Relaxed structures from a DFT study of interstitial H in amorphous In-Sn-Zn oxide (In:Sn:Zn = 1:1:1)

They can include metastable forms and reference structures, such as a clean host or a free molecule. Learned potentials proposed many of the starting structures, and made any amorphous part.

A periodic cell (HIn20O90Sn20Zn20, charge -1), relaxed in r2SCAN:
151
Lattice="12.3666 0 0 0 12.3666 0 0 0 12.3666" pbc="T T T"
O 2.577 2.291 0.022
O 1.972 11.234 0.044
O 5.585 9.967 0.099
O 3.044 5.28 0.22
O 1.014 7.126 0.208
Zn 0.908 9.275 0.222
O 0.449 4.186 0.375
O 9.555 0.006 0.52
In 4.24 3.53 0.529
O 5.876 4.778 0.572
O 4.339 7.751 0.669
O 8.903 9.189 0.703
O 11.61 10.107 0.894
O 11.939 1.502 1.024
Zn 9.073 5.284 1.002
Sn 7.877 0.946 1.218
O 10.733 6.679 1.206
Zn 7.259 9.922 1.253
O 4.144 11.763 1.427
Sn 2.674 6.827 1.459
Sn 1.289 2.561 1.618
O 6.073 1.951 1.66
O 10.317 4.017 1.658
Zn 6.014 6.72 1.785
Sn 2.213 12.325 1.847
O 2.277 8.817 1.865
In 4.407 9.588 1.966
In 11.336 11.96 2.043
Sn 11.962 5.284 2.087
Zn 6.627 3.797 2.188
In 10.33 8.763 2.208
O 7.149 11.691 2.168
O 7.642 5.499 2.269
O 3.111 3.314 2.354
Zn 5.325 0.398 2.639
O 6.279 8.763 2.621
O 1.487 5.812 2.768
O 4.147 6.291 2.813
O 8.674 1.593 2.919
O 0.935 11.164 2.886
O 0.178 3.496 3.049
In 10.533 2.612 3.11
O 10.109 10.751 3.252
O 12.094 8.497 3.484
Zn 9.016 5.989 3.62
O 8.875 7.902 3.581
O 3.174 0.622 3.725
Sn 1.611 9.384 3.719
O 11.374 0.836 3.774
O 5.422 3.815 3.778
Sn 3.355 4.696 3.775
O 3.489 10.298 3.752
O 10.973 5.616 3.852
H 3.218 12.073 4.075
In 8.177 12.177 4.167
O 5.955 0.191 4.512
Sn 7.214 8.62 4.505
O 6.267 6.834 4.646
Zn 11.244 10.104 4.747
Zn 11.3 7.21 4.885
O 2.442 7.824 4.891
Zn 5.414 2.002 4.983
O 2.035 3.719 5.018
O 8.351 4.799 4.956
Zn 0.14 4.36 5.051
O 8.094 10.328 5.116
Zn 2.265 1.605 5.163
Zn 4.794 11.012 5.211
O 10.955 3.039 5.309
Sn 6.348 4.946 5.253
O 5.492 9.259 5.434
In 4.384 7.495 5.504
O 0.788 9.84 5.547
O 4.212 5.338 5.557
Sn 11.034 0.924 5.743
O 8.968 1.029 5.709
O 10.517 8.629 5.834
O 6.477 3.14 6.128
O 0.051 6.088 6.104
O 0.741 0.909 6.183
O 3.892 2.11 6.158
O 10.817 11.325 6.307
In 9.52 4.032 6.429
O 3.432 11.746 6.417
In 1.333 7.876 6.664
O 7.772 8.273 6.765
Sn 9.197 9.736 6.788
In 1.524 11.198 6.897
In 2.842 3.838 7.012
O 6.77 5.536 7.255
O 0.621 3.738 7.57
O 2.235 5.908 7.626
Zn 8.555 1.118 7.651
O 4.699 7.566 7.73
O 10.761 1.291 7.789
O 2.418 9.373 7.848
O 8.368 11.326 7.811
In 4.215 0.675 7.851
O 8.458 3.135 7.957
Sn 6.413 3.663 8.047
O 10.393 5.069 8.047
Sn 12.364 5.564 8.148
Sn 6.711 7.367 8.188
In 0.419 1.796 8.298
O 4.511 4.333 8.284
Zn 4.349 9.642 8.309
O 5.407 11.264 8.292
O 2.626 2.055 8.377
O 0.191 7.56 8.374
O 10.258 9.641 8.516
In 10.749 11.637 8.535
O 5.864 1.777 8.572
O 0.548 11.915 8.565
Sn 3.661 5.971 9.048
Sn 7.095 11.19 9.424
O 7.978 6.665 9.54
Zn 11.582 8.704 9.514
O 8.128 0.737 9.613
O 6.444 8.984 9.557
In 9.363 4.227 9.705
Zn 2.053 8.803 9.728
O 7.092 3.814 9.999
O 2.485 4.308 10.07
O 3.106 0.197 10.17
O 5.245 6.523 10.176
O 12.1 5.533 10.285
O 2.49 7.003 10.27
O 0.754 1.733 10.431
Sn 2.791 2.263 10.39
O 3.846 9.545 10.385
Sn 6.53 1.781 10.531
O 10.424 2.693 10.507
O 0.615 9.697 10.608
O 11.038 11.954 10.602
O 8.362 10.36 10.707
In 0.93 11.87 10.666
In 8.388 8.261 10.911
O 6.025 12.222 10.936
Zn 9.595 1.042 11.032
O 4.754 2.59 11.038
O 10.456 8.302 11.011
In 6.86 5.498 11.228
Sn 1.472 5.519 11.349
Sn 5.196 8.321 11.277
O 9.101 5.422 11.468
Zn 10.919 6.537 11.594
In 4.161 11.409 11.574
Zn 11.803 2.664 11.758
In 10.12 10.492 11.844
O 7.918 2.065 11.964
O 6.864 7.43 12.135

A periodic cell (HIn20O90Sn20Zn20, charge -1), relaxed in HSE06:
151
Lattice="12.3666 0 0 0 12.3666 0 0 0 12.3666" pbc="T T T"
O 2.553 2.343 0.008
O 1.95 11.241 0.045
O 5.562 9.959 0.111
O 3.023 5.32 0.214
O 1.035 7.162 0.18
Zn 0.887 9.279 0.213
O 0.442 4.202 0.373
O 9.564 -0.001 0.512
In 4.199 3.597 0.479
O 5.873 4.771 0.546
O 4.33 7.747 0.687
O 8.899 9.199 0.699
O 11.588 10.109 0.889
Zn 9.08 5.269 0.985
O 11.948 1.513 1.055
Sn 7.907 0.94 1.234
O 10.73 6.67 1.188
Zn 7.246 9.919 1.26
O 4.126 11.761 1.422
Sn 2.646 6.833 1.475
Sn 1.302 2.578 1.619
O 6.141 1.937 1.706
O 10.314 4.017 1.69
Zn 6.009 6.724 1.769
Sn 2.205 12.339 1.835
O 2.285 8.811 1.898
In 4.39 9.584 1.973
Sn 11.943 5.287 2.082
In 11.347 11.95 2.052
Zn 6.611 3.8 2.175
In 10.317 8.779 2.213
O 7.166 11.691 2.168
O 3.123 3.348 2.33
O 7.641 5.492 2.25
Zn 5.342 0.383 2.624
O 6.26 8.771 2.628
O 1.426 5.847 2.738
O 4.115 6.269 2.813
O 8.743 1.543 2.919
O 0.948 11.162 2.865
O 0.193 3.503 3.043
In 10.579 2.584 3.094
O 10.116 10.754 3.246
O 12.091 8.528 3.491
Zn 9.005 5.989 3.616
O 8.852 7.909 3.56
O 3.163 0.605 3.714
Sn 1.612 9.396 3.73
O 11.409 0.824 3.788
O 5.441 3.83 3.8
Sn 3.425 4.664 3.791
O 10.967 5.635 3.844
O 3.483 10.31 3.754
H 3.213 12.046 4.029
In 8.182 12.173 4.173
O 5.962 0.193 4.509
Sn 7.207 8.626 4.495
O 6.275 6.841 4.66
Zn 11.24 10.1 4.756
Zn 11.318 7.219 4.888
O 2.46 7.851 4.916
Zn 5.441 1.999 5.009
O 2.072 3.736 5.012
Zn 0.16 4.374 5.016
O 8.353 4.829 4.994
O 8.093 10.323 5.106
Zn 2.283 1.575 5.176
Zn 4.786 11.014 5.216
O 10.96 3.036 5.308
Sn 6.362 4.963 5.282
O 5.492 9.256 5.419
In 4.396 7.497 5.516
O 4.243 5.35 5.562
O 0.798 9.842 5.556
Sn 11.041 0.924 5.743
O 8.981 1.018 5.708
O 10.48 8.63 5.82
O 6.48 3.162 6.147
O 0.061 6.08 6.106
O 0.743 0.91 6.193
O 3.899 2.116 6.163
O 10.81 11.334 6.302
In 9.53 4.019 6.428
O 3.429 11.767 6.426
In 1.363 7.858 6.681
O 7.759 8.293 6.78
Sn 9.185 9.742 6.785
In 1.545 11.178 6.905
In 2.848 3.838 7.014
O 6.764 5.544 7.282
Zn 8.563 1.105 7.65
O 0.652 3.737 7.598
O 2.25 5.903 7.627
O 4.708 7.556 7.735
In 4.225 0.685 7.85
O 10.782 1.279 7.788
O 8.347 11.312 7.807
O 2.43 9.366 7.853
O 8.46 3.138 7.955
Sn 6.415 3.669 8.06
O 10.407 5.031 8.057
Sn 12.365 5.555 8.139
Sn 6.706 7.385 8.188
In 0.442 1.784 8.28
O 4.513 4.337 8.283
O 5.399 11.279 8.297
O 2.644 2.049 8.386
O 0.181 7.544 8.353
Zn 4.367 9.632 8.353
O 10.269 9.656 8.488
In 10.784 11.629 8.517
O 5.852 1.794 8.583
O 0.568 11.907 8.557
Sn 3.662 5.959 9.054
Sn 7.085 11.193 9.417
Zn 11.569 8.696 9.498
O 8.102 0.729 9.602
O 7.945 6.701 9.554
O 6.399 8.995 9.553
In 9.369 4.182 9.704
Zn 2.051 8.801 9.734
O 7.087 3.806 10.002
O 2.502 4.31 10.095
O 3.09 0.2 10.205
O 5.216 6.523 10.203
O 2.478 6.993 10.242
O 12.113 5.542 10.273
O 0.754 1.722 10.41
Sn 2.783 2.257 10.391
O 3.835 9.538 10.413
Sn 6.512 1.767 10.534
O 10.412 2.679 10.545
O 0.606 9.701 10.59
O 11.034 11.932 10.584
O 8.35 10.356 10.691
In 0.929 11.864 10.658
In 8.369 8.276 10.92
O 6.005 12.211 10.916
Zn 9.576 1.02 11.02
O 10.429 8.299 10.991
O 4.742 2.568 11.052
In 6.859 5.507 11.207
Sn 1.466 5.538 11.343
Sn 5.18 8.315 11.295
O 9.086 5.397 11.442
Zn 10.898 6.535 11.574
In 4.154 11.403 11.58
Zn 11.826 2.655 11.758
In 10.107 10.494 11.839
O 7.895 2.015 11.959
O 6.853 7.433 12.127

A periodic cell (In20O90Sn20Zn20), relaxed in r2SCAN:
150
Lattice="12.3666 0 0 0 12.3666 0 0 0 12.3666" pbc="T T T"
O 5.578 9.957 0.085
O 2.66 2.169 0.159
O 3.075 5.266 0.177
O 1.005 7.091 0.21
Zn 0.842 9.184 0.216
O 1.94 11.118 0.217
O 0.505 4.146 0.406
In 4.3 3.524 0.522
O 5.902 4.83 0.542
O 9.677 0.092 0.558
O 4.289 7.762 0.595
O 8.891 9.203 0.681
O 11.582 10.064 0.925
O 0.026 1.272 1.021
Zn 9.12 5.189 0.976
Sn 7.976 1.044 1.192
O 10.726 6.616 1.19
Zn 7.258 9.98 1.188
Sn 2.681 6.791 1.427
O 4.226 11.794 1.409
O 6.117 2.024 1.56
O 10.369 3.9 1.601
Sn 1.438 2.578 1.746
Zn 6.065 6.698 1.694
O 2.255 8.752 1.917
In 4.442 9.477 1.948
Sn 11.978 5.243 2.069
Sn 2.32 11.778 2.102
O 7.245 11.752 2.101
In 11.35 11.982 2.061
Zn 6.658 3.83 2.183
O 7.698 5.49 2.237
In 10.294 8.739 2.185
O 3.179 3.494 2.336
Zn 5.468 0.419 2.487
O 6.319 8.742 2.528
O 1.487 5.831 2.778
O 4.169 6.372 2.798
O 8.626 1.688 2.946
O 0.724 11.025 3.016
O 2.192 1.143 3.052
O 0.182 3.473 3.065
In 10.458 2.731 3.268
O 10.056 10.782 3.258
O 11.993 8.393 3.5
O 3.285 10.493 3.508
Zn 8.998 6.011 3.616
O 8.852 7.918 3.558
Sn 1.486 9.225 3.744
O 11.253 0.877 3.771
O 5.454 3.878 3.761
Sn 3.359 4.806 3.8
O 10.95 5.548 3.838
In 8.338 12.141 4.079
O 5.798 0.263 4.375
Sn 7.18 8.668 4.45
O 6.293 6.871 4.67
Zn 11.184 10.076 4.753
Zn 5.391 2.087 4.869
Zn 11.213 7.156 4.928
O 2.452 7.813 4.908
Zn 2.136 1.617 4.965
O 2.03 3.799 5.009
O 8.362 4.796 4.958
Zn 4.635 11.127 4.993
Zn 0.143 4.386 5.052
O 5.351 9.35 5.112
O 8.039 10.36 5.108
Sn 6.359 4.977 5.265
O 10.961 3.059 5.377
In 4.413 7.535 5.522
O 4.237 5.383 5.564
O 0.73 9.744 5.577
O 8.969 1.01 5.687
Sn 11.033 0.917 5.764
O 10.418 8.605 5.824
O 3.784 2.047 5.979
O 6.417 3.152 6.119
O 0.013 6.082 6.131
O 0.731 0.889 6.154
O 10.813 11.309 6.305
O 3.382 11.697 6.349
In 9.518 4.078 6.468
In 1.336 7.84 6.703
O 7.64 8.352 6.757
Sn 9.133 9.735 6.795
In 1.48 11.174 6.871
In 2.821 3.767 6.998
O 6.78 5.541 7.27
Zn 8.54 1.089 7.619
O 0.649 3.695 7.601
O 2.222 5.875 7.634
In 4.252 0.683 7.675
O 4.703 7.654 7.684
O 10.772 1.265 7.813
O 8.335 11.326 7.802
O 2.377 9.367 7.856
O 8.461 3.112 7.952
Sn 6.417 3.658 8.038
O 10.405 5.037 8.1
O 4.495 4.306 8.236
Sn 0.009 5.528 8.177
Sn 6.676 7.376 8.206
In 0.457 1.746 8.317
Zn 4.297 9.681 8.28
O 5.37 11.286 8.28
O 2.695 1.976 8.404
O 0.186 7.53 8.41
O 5.856 1.768 8.533
O 10.224 9.626 8.517
In 10.778 11.605 8.532
O 0.568 11.895 8.584
Sn 3.628 5.889 9.076
Sn 7.071 11.191 9.413
O 7.984 6.716 9.538
Zn 11.56 8.689 9.513
O 8.124 0.741 9.586
O 6.453 9.021 9.579
In 9.407 4.116 9.737
Zn 2.043 8.776 9.737
O 7.085 3.802 9.985
O 2.49 4.242 10.095
O 5.264 6.53 10.082
O 3.004 0.129 10.331
O 12.101 5.494 10.299
O 2.481 6.964 10.275
O 3.828 9.546 10.369
O 0.782 1.715 10.454
Sn 6.527 1.772 10.5
Sn 2.8 2.188 10.458
O 10.518 2.658 10.596
O 0.614 9.691 10.63
O 11.055 11.935 10.606
O 8.364 10.42 10.725
In 0.933 11.846 10.748
In 8.381 8.314 10.896
O 6.016 12.225 10.917
Zn 9.615 1.019 10.966
O 4.752 2.579 11.022
O 10.453 8.297 11.024
In 6.899 5.517 11.181
Sn 5.186 8.323 11.228
O 9.105 5.37 11.441
Sn 1.461 5.47 11.359
Zn 10.885 6.509 11.565
In 4.183 11.395 11.604
O 7.967 2.065 11.891
Zn 11.9 2.555 11.866
In 10.13 10.507 11.861
O 6.846 7.439 12.105
